Relaxed point defects in Zn3WN4 (Pmn21)

Each is one defect in a periodic cell, named by the atoms that it adds and removes. Nearby atoms may have rearranged, and its site needn't be the most stable one. Unless it was free, the lattice is the bulk crystal's, which may come from another functional.

N in place of one Zn atom (N33W8Zn23, charge +1), loosely relaxed in r2SCAN+rVV10:
64
Lattice="6.4954 5.6175 -5.2932 6.4954 -5.6175 -5.2932 -6.4954 5.6175 -5.2932" pbc="T T T"
N 6.479 4.661 -14.045
Zn 4.846 3.768 -13.225
Zn 8.106 3.761 -13.248
N 9.713 0.942 -11.382
N 3.215 6.582 -11.387
N 3.322 0.898 -11.278
N 6.573 0.661 -11.207
N 4.936 3.724 -11.214
N 1.492 3.826 -11.203
N 8.031 3.779 -11.241
N 1.565 9.411 -11.198
Zn 1.621 1.862 -10.74
Zn 4.95 1.824 -10.614
Zn 8.106 1.875 -10.584
Zn 3.255 4.671 -10.642
W 6.471 4.667 -10.614
Zn 1.592 7.49 -10.598
N 6.471 -0.977 -8.763
N 1.689 1.845 -8.669
N -0.003 4.651 -8.711
N 6.478 4.69 -8.736
N 9.71 -0.803 -8.595
N 8.168 1.848 -8.565
N -1.739 1.855 -8.578
N 4.769 1.85 -8.574
N 3.259 4.833 -8.609
N 1.682 7.46 -8.572
N 3.235 -0.759 -8.477
N -1.716 7.475 -8.536
Zn 1.678 3.761 -8.098
Zn -0.031 0.935 -7.978
Zn 6.482 0.941 -7.962
W 9.716 0.968 -7.954
W 3.195 1.051 -8.001
Zn 4.871 3.783 -7.976
W 3.229 6.584 -7.962
Zn 4.831 -1.856 -7.924
Zn 8.141 -1.87 -7.942
Zn -1.655 3.761 -7.943
Zn 8.089 3.772 -7.938
W -3.245 6.557 -7.867
Zn -0.015 6.561 -7.945
N 2.911 1.449 -6.088
N -0.125 0.734 -6.004
N 1.706 3.448 -6.002
N 4.975 3.787 -5.953
N 6.458 -4.786 -5.923
N 4.887 -1.785 -5.902
N 6.419 0.841 -5.931
N -1.496 3.759 -5.889
N 1.947 2.196 -5.535
Zn 4.858 -3.727 -5.311
W 6.45 -0.926 -5.291
Zn -1.607 1.817 -5.288
W 0.067 4.531 -5.296
Zn 3.373 4.734 -5.293
W 6.511 4.688 -5.316
Zn 3.163 -0.977 -5.226
Zn 4.938 1.957 -5.207
Zn -3.231 4.652 -5.241
N 3.221 -0.82 -3.251
N -1.734 1.867 -3.273
N 1.721 1.825 -2.961
Zn -0.016 0.951 -2.706

N in place of one Zn atom (N33W8Zn23, charge +3), loosely relaxed in r2SCAN+rVV10:
64
Lattice="6.4954 5.6175 -5.2932 6.4954 -5.6175 -5.2932 -6.4954 5.6175 -5.2932" pbc="T T T"
N 6.468 4.652 -14.045
Zn 4.869 3.753 -13.187
Zn 8.089 3.759 -13.245
N 9.709 0.962 -11.381
N 3.217 6.566 -11.383
N 1.499 3.787 -11.305
N 6.534 0.673 -11.196
N 4.932 3.705 -11.186
N 8.022 3.769 -11.239
N 1.571 9.42 -11.183
Zn 1.595 1.888 -10.7
Zn 4.878 1.807 -10.615
Zn 8.086 1.867 -10.575
Zn 3.241 4.655 -10.627
W 6.473 4.661 -10.603
Zn 1.612 7.488 -10.6
N 6.395 -0.94 -8.734
N 1.695 1.823 -8.663
N 0.039 4.602 -8.718
N 6.525 4.694 -8.709
N 9.755 -0.812 -8.583
N 8.17 1.845 -8.558
N -1.731 1.854 -8.559
N 3.23 4.81 -8.579
N -1.647 7.394 -8.552
N 1.673 7.467 -8.573
N 3.201 -0.707 -8.458
N 4.699 1.83 -8.543
Zn 8.108 -1.774 -8
Zn 6.462 0.973 -7.951
Zn 1.679 3.709 -7.988
Zn 4.864 3.767 -7.983
W 3.198 6.577 -7.959
Zn 4.783 -1.85 -7.914
Zn -0.044 0.916 -7.946
W 9.721 0.963 -7.944
W 3.152 1.052 -7.875
Zn -1.608 3.738 -7.92
Zn 8.113 3.748 -7.904
Zn 0.051 6.493 -7.932
N -3.279 6.598 -6.221
N -0.122 0.722 -5.979
N 6.479 -4.77 -5.94
N 4.91 -1.801 -5.903
N 6.46 0.805 -5.929
N 2.957 1.415 -5.865
N -1.55 3.795 -5.875
N 4.982 3.784 -5.949
N 1.665 3.418 -5.808
Zn 4.856 -3.733 -5.279
W 6.479 -0.959 -5.303
Zn -1.623 1.83 -5.307
Zn 5.009 1.933 -5.256
W 0.017 4.555 -5.258
Zn -3.26 4.735 -5.263
W 6.513 4.686 -5.31
Zn 3.399 4.78 -5.275
Zn 3.186 -1.101 -5.241
N 2.141 2.272 -5.193
N 1.957 2.11 -3.874
N 3.276 -0.795 -3.283
N -1.77 1.883 -3.287
W 3.272 0.966 -2.78
Zn -0.278 0.821 -2.603

N in place of one Zn atom (N33W8Zn23, charge -1), loosely relaxed in r2SCAN+rVV10:
64
Lattice="6.4954 5.6175 -5.2932 6.4954 -5.6175 -5.2932 -6.4954 5.6175 -5.2932" pbc="T T T"
N 6.489 4.648 -14.047
Zn 4.87 3.74 -13.218
Zn 8.12 3.752 -13.236
N 3.259 0.929 -11.352
N 9.755 0.962 -11.384
N 3.223 6.57 -11.389
N 6.521 0.745 -11.199
N 4.939 3.695 -11.21
N 1.531 3.79 -11.178
N 8.043 3.754 -11.236
N 1.554 9.38 -11.232
Zn 3.284 4.659 -10.652
Zn 1.634 1.841 -10.601
Zn 4.909 1.79 -10.589
Zn 8.087 1.841 -10.604
W 6.482 4.626 -10.603
Zn 1.607 7.48 -10.583
N 6.46 -0.936 -8.653
N 0.002 4.658 -8.703
N 6.489 4.673 -8.721
N 3.235 -0.843 -8.582
N 9.725 -0.825 -8.59
N -1.724 1.832 -8.572
N 1.672 1.83 -8.563
N 4.794 1.836 -8.573
N 8.19 1.825 -8.569
N 3.281 4.823 -8.608
N 1.71 7.445 -8.568
N -1.696 7.462 -8.561
Zn 1.691 3.737 -8.179
W 3.255 0.933 -7.956
W 9.73 0.95 -7.955
Zn 4.883 3.738 -7.976
Zn -1.649 3.757 -7.951
Zn 8.119 3.752 -7.973
W 3.256 6.578 -7.959
Zn 4.821 -1.87 -7.9
Zn 8.126 -1.875 -7.917
Zn 0.014 0.946 -7.926
Zn 6.476 0.977 -7.91
Zn -0.005 6.559 -7.899
N 3.319 0.9 -6.155
N -0.17 0.678 -5.985
N 4.996 3.75 -5.95
N 1.696 3.969 -6.027
N 6.488 -4.811 -5.934
N 4.942 -1.83 -5.89
N 6.485 0.82 -5.894
N -1.591 3.77 -5.933
N 1.185 2.943 -5.457
Zn 4.896 -3.737 -5.295
Zn 3.191 -0.892 -5.294
W 6.482 -0.943 -5.283
Zn -1.603 1.845 -5.303
Zn 4.81 1.854 -5.283
Zn -3.267 4.676 -5.296
W 6.519 4.659 -5.319
Zn 3.453 4.758 -5.276
W -0.065 4.572 -5.207
N 3.232 -0.825 -3.276
N -1.708 1.847 -3.28
N 1.726 1.847 -3.115
Zn 0.023 0.944 -2.716
W 3.246 0.953 -2.645

N in place of one Zn atom (N33W8Zn23, charge -3), loosely relaxed in r2SCAN+rVV10:
64
Lattice="6.4954 5.6175 -5.2932 6.4954 -5.6175 -5.2932 -6.4954 5.6175 -5.2932" pbc="T T T"
N 6.488 4.658 -14.022
Zn 4.861 3.734 -13.216
Zn 8.113 3.744 -13.223
N 9.818 1.015 -11.407
N 3.223 6.564 -11.393
N 3.269 0.927 -11.31
N 6.542 0.73 -11.212
N 4.93 3.661 -11.205
N 8.04 3.741 -11.225
N 1.542 3.784 -11.211
N 1.532 9.38 -11.227
Zn 3.276 4.644 -10.654
Zn 4.966 1.741 -10.59
Zn 8.089 1.794 -10.638
Zn 1.648 1.862 -10.592
W 6.466 4.596 -10.591
Zn 1.605 7.476 -10.593
W 0.014 10.286 -10.59
N -0.026 4.665 -8.767
N 6.474 4.663 -8.702
N 6.449 -0.915 -8.626
N 3.209 -0.831 -8.575
N 9.747 -0.819 -8.57
N -1.706 1.837 -8.568
N 8.205 1.829 -8.579
N 1.678 1.858 -8.557
N 4.783 1.855 -8.564
N 3.303 4.846 -8.637
N -1.703 7.463 -8.559
N 1.709 7.453 -8.583
Zn 1.657 3.775 -8.052
Zn 8.091 -1.896 -8.021
Zn 6.477 0.957 -7.955
W 9.741 0.95 -7.956
Zn 8.113 3.747 -7.968
W 3.269 6.59 -7.976
Zn 4.835 -1.847 -7.931
W 3.249 0.944 -7.949
Zn 0.034 0.982 -7.896
Zn 4.85 3.747 -7.945
Zn -1.639 3.758 -7.929
W -3.241 6.545 -7.901
Zn -0.004 6.537 -7.884
N 3.339 0.882 -6.152
N 1.76 4.084 -6.139
N -0.22 0.622 -5.986
N 6.498 -4.803 -5.917
N 4.937 -1.823 -5.911
N 6.484 0.841 -5.916
N -1.636 3.763 -5.934
N 4.991 3.767 -5.924
N 1.121 2.99 -5.421
Zn 4.921 -3.717 -5.287
Zn 3.192 -0.908 -5.292
W 6.49 -0.935 -5.329
Zn -1.586 1.869 -5.327
Zn 4.808 1.865 -5.274
Zn -3.26 4.664 -5.292
Zn 3.358 4.756 -5.295
W 0.012 4.454 -5.227
N 3.23 -0.843 -3.274
N -1.695 1.862 -3.302
N 1.731 1.79 -3.024
Zn 0.003 0.937 -2.7

N in place of one Zn atom (N33W8Zn23, charge -5), loosely relaxed in r2SCAN+rVV10:
64
Lattice="6.4954 5.6175 -5.2932 6.4954 -5.6175 -5.2932 -6.4954 5.6175 -5.2932" pbc="T T T"
N 6.498 4.454 -14.126
Zn 4.916 3.715 -13.187
Zn 8.081 3.714 -13.188
N 3.11 1.015 -11.467
N 9.886 1.014 -11.468
N 3.311 6.598 -11.37
N 6.499 0.833 -11.292
N 1.541 3.815 -11.292
N 1.525 9.338 -11.266
N 4.869 3.623 -11.202
N 8.128 3.621 -11.203
Zn 4.847 1.699 -10.649
Zn 8.152 1.697 -10.648
Zn 1.541 1.92 -10.606
Zn 3.267 4.655 -10.623
Zn 1.658 7.46 -10.608
W 6.5 4.36 -10.5
N 0.001 4.66 -8.805
N 6.497 -1.057 -8.744
N -1.892 1.915 -8.687
N 1.897 1.914 -8.686
N 4.831 1.73 -8.594
N 8.166 1.729 -8.592
N 6.498 4.529 -8.597
N 3.287 4.792 -8.612
N -1.718 7.42 -8.609
N 1.724 7.419 -8.608
N 3.168 -0.854 -8.54
N 9.829 -0.853 -8.538
Zn 4.84 -1.907 -8.057
Zn 8.156 -1.905 -8.055
Zn 6.498 0.824 -8.009
W 3.234 0.934 -7.962
W 9.764 0.934 -7.961
Zn 4.812 3.648 -7.981
Zn 8.184 3.648 -7.981
Zn 0.002 6.533 -7.967
W 3.298 6.548 -8.026
Zn -1.472 3.602 -7.746
Zn 1.481 3.603 -7.747
N 0.002 2.79 -6.39
N 3.191 0.98 -6.079
N 6.498 -4.801 -5.95
N 4.958 -1.802 -5.999
N 6.498 0.84 -5.954
N 4.977 3.721 -5.973
N -1.802 4.232 -5.889
N 1.808 4.225 -5.884
N 0.006 0.38 -5.761
Zn -1.461 1.854 -5.484
Zn 1.471 1.861 -5.486
W 6.498 -0.935 -5.356
W 0.002 4.582 -5.371
Zn 4.959 -3.697 -5.313
Zn 3.232 -0.961 -5.33
Zn 4.842 1.844 -5.316
W 6.499 4.623 -5.342
Zn -3.458 4.805 -5.244
Zn 3.463 4.804 -5.242
N -1.67 1.807 -3.405
N 1.675 1.81 -3.403
N 3.211 -0.825 -3.32
Zn 0.004 0.858 -2.733
W 3.203 0.931 -2.732

N in place of one Zn atom (N33W8Zn23, charge +2, atomic moments summing to 0.8 μB), loosely relaxed in r2SCAN+rVV10:
64
Lattice="6.4954 5.6175 -5.2932 6.4954 -5.6175 -5.2932 -6.4954 5.6175 -5.2932" pbc="T T T"
N 6.473 4.662 -14.055
Zn 4.874 3.753 -13.197
Zn 8.092 3.759 -13.25
N 3.212 0.994 -11.503
N 9.72 0.955 -11.382
N 3.216 6.566 -11.38
N 1.496 3.794 -11.299
N 6.544 0.673 -11.195
N 4.926 3.697 -11.189
N 8.019 3.763 -11.243
N 1.569 9.422 -11.194
Zn 1.593 1.895 -10.686
Zn 4.88 1.798 -10.594
Zn 8.095 1.862 -10.578
W 6.466 4.649 -10.607
Zn 3.239 4.654 -10.621
Zn 1.607 7.493 -10.599
N 6.414 -0.951 -8.727
N 1.694 1.83 -8.651
N 0.041 4.604 -8.715
N 6.516 4.685 -8.715
N 9.762 -0.802 -8.576
N 8.171 1.841 -8.558
N -1.728 1.861 -8.568
N 3.227 4.802 -8.572
N -1.629 7.404 -8.554
N 1.692 7.465 -8.573
N 3.203 -0.713 -8.46
N 4.704 1.824 -8.535
Zn 8.126 -1.81 -8
Zn 4.869 3.759 -7.975
W 3.218 6.572 -7.957
Zn 4.788 -1.851 -7.917
Zn -0.043 0.923 -7.949
W 3.143 1.049 -7.855
Zn 6.459 0.971 -7.946
W 9.727 0.966 -7.944
Zn 1.668 3.71 -7.943
Zn -1.621 3.751 -7.923
Zn 8.121 3.754 -7.921
Zn 0.055 6.501 -7.93
N 6.486 -4.764 -5.973
N -0.143 0.709 -5.986
N 4.902 -1.788 -5.9
N 6.454 0.816 -5.918
N 2.966 1.387 -5.88
N -1.554 3.797 -5.875
N 4.983 3.797 -5.945
N 1.666 3.444 -5.772
Zn 4.862 -3.732 -5.295
Zn 3.17 -1.037 -5.26
W 6.475 -0.95 -5.299
Zn -1.621 1.842 -5.311
Zn 4.943 1.923 -5.274
W 0.027 4.548 -5.257
Zn -3.259 4.744 -5.263
Zn 3.345 4.739 -5.286
W 6.513 4.697 -5.324
N 2.073 2.213 -5.186
N 1.929 2.051 -3.817
N 3.273 -0.787 -3.292
N -1.752 1.876 -3.288
W 3.278 0.985 -2.776
Zn -0.171 0.872 -2.672

N in place of one Zn atom (N33W8Zn23, charge -2, atomic moments summing to 0.7 μB), loosely relaxed in r2SCAN+rVV10:
64
Lattice="6.4954 5.6175 -5.2932 6.4954 -5.6175 -5.2932 -6.4954 5.6175 -5.2932" pbc="T T T"
N 6.493 4.655 -14.035
Zn 4.868 3.74 -13.221
Zn 8.119 3.75 -13.228
N 9.79 0.991 -11.397
N 3.226 6.569 -11.39
N 3.263 0.919 -11.322
N 6.529 0.746 -11.212
N 4.929 3.673 -11.209
N 8.04 3.747 -11.231
N 1.536 3.784 -11.201
N 1.535 9.376 -11.231
Zn 4.933 1.766 -10.589
Zn 8.092 1.821 -10.627
Zn 1.643 1.851 -10.587
Zn 3.277 4.649 -10.649
W 6.468 4.606 -10.597
Zn 1.606 7.476 -10.589
N 6.469 -0.931 -8.654
N -0.01 4.664 -8.738
N 6.477 4.665 -8.71
N 3.228 -0.839 -8.58
N 9.745 -0.816 -8.581
N -1.71 1.838 -8.57
N 4.799 1.839 -8.566
N 8.202 1.826 -8.579
N 1.684 1.854 -8.552
N 3.29 4.836 -8.623
N -1.698 7.464 -8.556
N 1.715 7.452 -8.577
Zn 1.673 3.766 -8.074
Zn 8.126 -1.883 -7.966
W 9.742 0.953 -7.955
Zn 4.863 3.74 -7.958
Zn 8.113 3.749 -7.972
W 3.268 6.585 -7.967
Zn 4.835 -1.857 -7.918
W 3.257 0.937 -7.95
Zn 0.031 0.969 -7.912
Zn 6.488 0.963 -7.931
Zn -1.644 3.76 -7.948
W -3.242 6.556 -7.912
Zn 0.001 6.555 -7.901
N 3.346 0.882 -6.154
N 1.694 4.047 -6.087
N -0.211 0.635 -5.993
N 6.495 -4.809 -5.924
N 4.944 -1.828 -5.903
N 6.488 0.828 -5.908
N -1.609 3.772 -5.939
N 4.979 3.762 -5.932
N 1.119 2.953 -5.457
Zn 4.913 -3.729 -5.292
Zn 3.193 -0.907 -5.294
W 6.489 -0.94 -5.306
Zn -1.592 1.854 -5.313
Zn 4.815 1.86 -5.274
Zn -3.273 4.66 -5.294
Zn 3.368 4.744 -5.295
W 6.506 4.663 -5.308
W -0.042 4.543 -5.224
N 3.228 -0.835 -3.274
N -1.696 1.856 -3.291
N 1.734 1.818 -3.052
Zn 0.017 0.938 -2.706

N in place of one Zn atom (N33W8Zn23, charge -4, atomic moments summing to 0.8 μB), loosely relaxed in r2SCAN+rVV10:
64
Lattice="6.4954 5.6175 -5.2932 6.4954 -5.6175 -5.2932 -6.4954 5.6175 -5.2932" pbc="T T T"
N 6.499 4.458 -14.123
Zn 4.911 3.727 -13.198
Zn 8.086 3.726 -13.198
N 3.159 0.988 -11.451
N 9.837 0.985 -11.452
N 3.307 6.594 -11.368
N 6.501 0.773 -11.298
N 1.546 3.802 -11.286
N 1.522 9.34 -11.273
N 4.892 3.649 -11.202
N 8.107 3.648 -11.202
Zn 4.859 1.732 -10.629
Zn 8.14 1.733 -10.628
Zn 1.56 1.899 -10.6
Zn 3.264 4.663 -10.628
Zn 1.652 7.462 -10.614
W 6.501 4.434 -10.514
N 6.498 -1.065 -8.771
N 0.002 4.684 -8.813
N -1.891 1.911 -8.676
N 1.897 1.911 -8.672
N 4.836 1.733 -8.597
N 8.163 1.734 -8.595
N 6.499 4.536 -8.616
N 3.255 4.779 -8.601
N -1.719 7.426 -8.604
N 1.725 7.425 -8.604
N 3.182 -0.853 -8.546
N 9.815 -0.853 -8.547
Zn 4.842 -1.91 -8.038
Zn 8.155 -1.909 -8.039
Zn 6.5 0.822 -8.008
W 3.239 0.93 -7.959
W 9.76 0.931 -7.959
Zn 4.821 3.651 -7.987
Zn 8.176 3.651 -7.986
W 3.286 6.544 -8.015
Zn 0.003 6.551 -7.988
Zn -1.547 3.674 -7.835
Zn 1.547 3.673 -7.833
N -0.009 2.905 -6.484
N 3.198 0.976 -6.076
N 4.955 -1.815 -5.992
N 6.498 0.831 -5.964
N 4.978 3.724 -5.98
N 6.499 -4.799 -5.939
N -1.812 4.035 -5.845
N 1.815 4.017 -5.844
N 0.01 0.484 -5.731
Zn -1.49 1.898 -5.459
Zn 1.498 1.903 -5.461
W 6.499 -0.941 -5.363
W 0.002 4.574 -5.385
Zn 4.94 -3.719 -5.31
Zn 3.238 -0.953 -5.334
Zn 4.849 1.846 -5.321
W 6.498 4.623 -5.34
Zn -3.445 4.774 -5.247
Zn 3.444 4.771 -5.25
N -1.674 1.797 -3.374
N 1.681 1.798 -3.372
N 3.246 -0.838 -3.307
Zn 0.003 0.857 -2.704
W 3.216 0.929 -2.72

N in place of one W atom (N33W7Zn24, charge +3), loosely relaxed in r2SCAN+rVV10:
64
Lattice="6.4954 5.6175 -5.2932 6.4954 -5.6175 -5.2932 -6.4954 5.6175 -5.2932" pbc="T T T"
N 6.496 4.66 -14.009
Zn 4.854 3.769 -13.239
Zn 8.142 3.768 -13.227
N 3.252 0.929 -11.351
N 3.231 6.547 -11.351
N 6.511 0.82 -11.277
N 9.802 1.054 -11.343
N 1.946 3.546 -11.34
N 5.011 3.757 -11.209
N 8.076 3.799 -11.18
N 1.525 9.31 -11.17
Zn 1.586 1.836 -10.589
Zn 4.904 1.844 -10.584
Zn 8.108 1.87 -10.561
Zn 3.296 4.655 -10.598
W 6.523 4.681 -10.573
W -0.001 10.262 -10.578
Zn 1.558 7.355 -10.547
N -0.15 4.758 -9.136
N 6.561 -0.99 -8.78
N 6.499 4.676 -8.706
N 9.744 -0.784 -8.593
N 1.689 1.845 -8.561
N 3.263 4.853 -8.56
N -1.723 7.464 -8.56
N 3.28 -0.807 -8.534
N 4.816 1.821 -8.539
N 8.153 1.822 -8.511
N -1.718 1.86 -8.548
N 1.704 7.467 -8.529
Zn 1.608 3.795 -8.133
Zn -1.641 3.769 -8.013
Zn -0.013 6.576 -8.014
Zn 8.118 -1.858 -7.93
Zn 4.946 -1.769 -7.864
Zn 6.48 0.829 -7.892
Zn -0.017 0.941 -7.935
W 3.248 0.97 -7.942
W 9.729 0.964 -7.935
Zn 8.112 3.738 -7.91
Zn 4.861 3.751 -7.947
W 3.273 6.626 -7.925
N 3.243 0.978 -6.072
N -1.546 3.797 -5.979
N 1.534 3.826 -6.05
N 6.486 -4.818 -5.91
N -0.03 0.831 -5.902
N 4.953 3.766 -5.911
N 5.183 -1.561 -5.762
N 6.403 0.466 -5.777
Zn 1.586 1.923 -5.351
W 0.009 4.673 -5.364
Zn 3.246 4.732 -5.357
Zn 4.988 -3.627 -5.256
Zn 3.234 -0.878 -5.283
Zn -1.639 1.903 -5.277
Zn 4.832 1.888 -5.281
Zn -3.266 4.624 -5.283
N 6.023 -0.678 -5.143
N 3.237 -0.788 -3.265
N 1.683 1.832 -3.308
N -1.695 1.927 -3.23
Zn -0.012 0.954 -2.654
W 3.226 0.978 -2.651

N in place of one W atom (N33W7Zn24, charge -3), loosely relaxed in r2SCAN+rVV10:
64
Lattice="6.4954 5.6175 -5.2932 6.4954 -5.6175 -5.2932 -6.4954 5.6175 -5.2932" pbc="T T T"
N 6.477 4.634 -13.99
Zn 8.135 3.741 -13.21
Zn 4.792 3.76 -13.191
N 3.287 6.567 -11.383
N 3.244 0.799 -11.319
N 6.503 0.835 -11.293
N 9.816 1.069 -11.342
N 1.962 3.568 -11.337
N 5.084 3.74 -11.193
N 8.098 3.802 -11.178
N 1.501 9.264 -11.162
Zn 4.842 1.827 -10.601
Zn 1.61 1.875 -10.631
Zn 8.099 1.872 -10.573
Zn 3.267 4.654 -10.59
W 6.546 4.681 -10.562
Zn 1.506 7.224 -10.583
W -0.016 10.227 -10.566
N -0.131 4.753 -9.069
N 6.537 -0.963 -8.814
N 6.48 4.648 -8.686
N 9.761 -0.757 -8.642
N 1.684 1.807 -8.585
N 4.801 1.805 -8.555
N -1.713 1.872 -8.571
N 3.279 -0.851 -8.524
N 8.143 1.814 -8.531
N 3.298 4.861 -8.532
N 1.714 7.445 -8.544
N -1.793 7.477 -8.519
Zn 1.517 3.829 -8.356
Zn -1.606 3.84 -8.069
Zn -0.055 6.511 -8.085
W 3.225 0.942 -7.957
W 9.742 0.973 -7.96
Zn 8.113 -1.849 -7.864
Zn -0.023 0.947 -7.948
Zn 4.85 3.71 -7.932
Zn 8.111 3.733 -7.898
W 3.281 6.624 -7.917
Zn 5.006 -1.777 -7.771
Zn 6.478 0.792 -7.779
N 3.19 0.996 -6.104
N 1.539 3.832 -6.087
N -1.522 3.772 -5.997
N 6.48 -4.868 -5.902
N -0.004 0.825 -5.927
N 4.933 3.737 -5.898
N 5.13 -1.578 -5.759
N 6.341 0.554 -5.76
W 0.013 4.681 -5.387
Zn 3.229 4.718 -5.372
Zn 5.026 -3.543 -5.287
Zn 3.318 -0.892 -5.267
Zn 4.86 1.79 -5.253
Zn -1.612 1.89 -5.288
Zn 1.595 1.948 -5.339
Zn -3.252 4.551 -5.267
N 6.248 -0.812 -5.232
N 1.64 1.819 -3.327
N -1.691 1.929 -3.251
N 3.18 -0.773 -3.241
Zn -0.018 0.949 -2.639
W 3.164 0.979 -2.592

N in place of one W atom (N33W7Zn24, charge -5), loosely relaxed in r2SCAN+rVV10:
64
Lattice="6.4954 5.6175 -5.2932 6.4954 -5.6175 -5.2932 -6.4954 5.6175 -5.2932" pbc="T T T"
N 6.428 4.66 -13.999
Zn 8.076 3.805 -13.193
Zn 4.499 3.751 -12.984
N 2.505 3.233 -11.718
N 3.253 6.605 -11.383
N 6.468 0.823 -11.203
N 8.017 3.765 -11.19
N 1.551 9.432 -11.194
N 5.141 3.708 -11.128
Zn 4.798 1.841 -10.57
Zn 1.645 1.891 -10.646
Zn 8.094 1.854 -10.579
Zn 2.619 4.775 -10.594
W -0.021 10.246 -10.559
W 6.52 4.683 -10.534
Zn 1.63 7.543 -10.541
N 0.632 5.191 -10.342
Zn -1.455 3.926 -9.09
N 0.165 4.969 -8.982
N 6.462 -0.929 -8.675
N 9.722 -0.681 -8.66
N -1.71 1.912 -8.593
N 1.665 1.884 -8.596
N 6.491 4.636 -8.645
N 3.252 4.793 -8.598
N 3.226 -0.8 -8.519
N 4.81 1.799 -8.527
N 8.161 1.889 -8.544
N -1.776 7.52 -8.48
N 1.73 7.544 -8.515
Zn -0.049 0.977 -7.982
W 3.212 0.982 -7.964
W 9.75 1.042 -7.967
Zn 4.838 3.727 -7.955
Zn 1.498 3.846 -8.024
W 3.228 6.557 -7.966
Zn 7.989 -1.866 -7.915
Zn 8.201 3.816 -7.928
Zn -0.029 6.626 -7.939
W -3.318 6.657 -7.837
Zn 4.911 -1.82 -7.686
Zn 6.506 0.853 -7.688
N 3.224 1.021 -6.109
N 3.186 6.48 -6.11
N -0.023 0.816 -5.974
N 1.517 3.772 -5.961
N -3.213 6.338 -5.99
N 6.481 -4.844 -5.896
N 4.954 3.702 -5.915
N 4.701 -1.942 -5.798
N -1.485 3.738 -5.795
N 6.598 0.79 -5.678
Zn 4.844 -3.8 -5.404
Zn 3.17 -0.877 -5.363
Zn -1.614 1.832 -5.283
Zn 1.571 1.87 -5.325
Zn 3.247 4.601 -5.332
W -0.01 4.669 -5.273
Zn 4.939 1.734 -5.192
Zn -3.192 4.545 -5.242
N 1.606 1.78 -3.357
N 3.242 -0.679 -3.283
N -1.717 1.849 -3.236
Zn -0.026 0.934 -2.638

N in place of one W atom (N33W7Zn24, charge +2, atomic moments summing to 0.7 μB), loosely relaxed in r2SCAN+rVV10:
64
Lattice="6.4954 5.6175 -5.2932 6.4954 -5.6175 -5.2932 -6.4954 5.6175 -5.2932" pbc="T T T"
N 6.495 4.66 -14.013
Zn 4.866 3.754 -13.217
Zn 8.131 3.76 -13.224
N 3.251 0.928 -11.373
N 3.234 6.591 -11.359
N 6.505 0.82 -11.266
N 9.799 1.055 -11.344
N 1.919 3.575 -11.32
N 5.008 3.772 -11.197
N 8.078 3.794 -11.19
N 1.515 9.315 -11.175
Zn 1.57 1.818 -10.593
Zn 4.889 1.859 -10.584
Zn 8.107 1.873 -10.562
Zn 3.317 4.725 -10.589
W 6.524 4.676 -10.576
Zn 1.571 7.373 -10.542
N -0.148 4.754 -9.156
N 6.542 -0.983 -8.772
N 6.497 4.668 -8.708
N 9.75 -0.798 -8.577
N -1.721 1.852 -8.557
N 1.682 1.856 -8.578
N 3.257 4.852 -8.559
N -1.712 7.45 -8.561
N 3.276 -0.808 -8.536
N 4.809 1.816 -8.537
N 8.151 1.809 -8.511
N 1.707 7.46 -8.535
Zn 1.632 3.788 -8.095
Zn 8.139 -1.872 -8.006
W 3.239 0.969 -7.951
Zn -1.644 3.756 -8.004
Zn -0.005 6.576 -7.995
Zn 4.944 -1.781 -7.874
Zn 6.473 0.83 -7.901
Zn -0.02 0.938 -7.927
W 9.729 0.964 -7.932
Zn 4.865 3.75 -7.949
Zn 8.106 3.734 -7.91
W 3.275 6.625 -7.92
N 3.237 0.977 -6.082
N -1.534 3.805 -5.984
N 1.542 3.826 -6.038
N 6.479 -4.816 -5.917
N -0.018 0.832 -5.902
N 4.947 3.764 -5.913
N 5.191 -1.555 -5.765
N 6.398 0.461 -5.766
W 0.01 4.675 -5.354
Zn 4.973 -3.635 -5.258
Zn 3.222 -0.881 -5.283
Zn -1.623 1.915 -5.278
Zn 1.596 1.921 -5.345
Zn 4.81 1.893 -5.271
Zn -3.265 4.635 -5.291
W 6.489 4.643 -5.287
Zn 3.249 4.739 -5.336
N 6.017 -0.675 -5.146
N 3.237 -0.818 -3.27
N 1.705 1.835 -3.29
N -1.692 1.921 -3.234
Zn -0.004 0.947 -2.661
W 3.243 0.95 -2.648

N in place of one W atom (N33W7Zn24, charge -4, atomic moments summing to 0.7 μB), loosely relaxed in r2SCAN+rVV10:
64
Lattice="6.4954 5.6175 -5.2932 6.4954 -5.6175 -5.2932 -6.4954 5.6175 -5.2932" pbc="T T T"
N 6.433 4.66 -14.005
Zn 8.079 3.803 -13.202
Zn 4.461 3.74 -12.968
N 2.447 3.252 -11.711
N 9.682 0.872 -11.396
N 3.25 6.594 -11.378
N 6.464 0.815 -11.215
N 8.018 3.757 -11.194
N 1.543 9.411 -11.193
N 5.117 3.705 -11.12
Zn 4.801 1.829 -10.56
Zn 1.639 1.879 -10.642
Zn 8.089 1.852 -10.577
Zn 2.721 4.753 -10.59
Zn 1.65 7.545 -10.557
W -0.026 10.247 -10.559
W 6.515 4.675 -10.542
N 0.651 5.293 -10.268
Zn -1.478 3.928 -9.064
N 0.166 4.992 -8.988
N 6.457 -0.927 -8.686
N 9.725 -0.674 -8.66
N 6.493 4.635 -8.654
N -1.703 1.924 -8.584
N 1.679 1.877 -8.591
N 3.242 4.808 -8.6
N 3.231 -0.801 -8.517
N 4.824 1.797 -8.514
N 8.169 1.886 -8.54
N -1.79 7.523 -8.48
N 1.722 7.531 -8.53
Zn -0.045 0.97 -7.982
W 3.226 0.976 -7.955
W 9.757 1.041 -7.964
Zn 4.84 3.734 -7.957
Zn 1.518 3.83 -8.026
W 3.228 6.571 -7.954
Zn 7.979 -1.88 -7.941
Zn 8.199 3.819 -7.93
Zn -0.054 6.669 -7.925
W -3.325 6.639 -7.844
Zn 4.91 -1.826 -7.694
Zn 6.534 0.858 -7.724
N 3.227 1.012 -6.101
N -0.025 0.807 -5.973
N 1.517 3.768 -5.968
N -3.222 6.346 -5.994
N 6.478 -4.851 -5.901
N 4.948 3.701 -5.911
N 4.762 -1.922 -5.791
N -1.489 3.742 -5.811
N 6.565 0.762 -5.673
Zn 4.847 -3.79 -5.401
Zn 3.185 -0.898 -5.383
Zn -1.608 1.839 -5.287
Zn 1.568 1.862 -5.329
Zn 3.242 4.602 -5.331
W -0.014 4.664 -5.282
Zn 4.905 1.755 -5.188
Zn -3.196 4.548 -5.247
N 1.606 1.765 -3.357
N 3.253 -0.694 -3.287
N -1.722 1.852 -3.239
Zn -0.033 0.93 -2.639
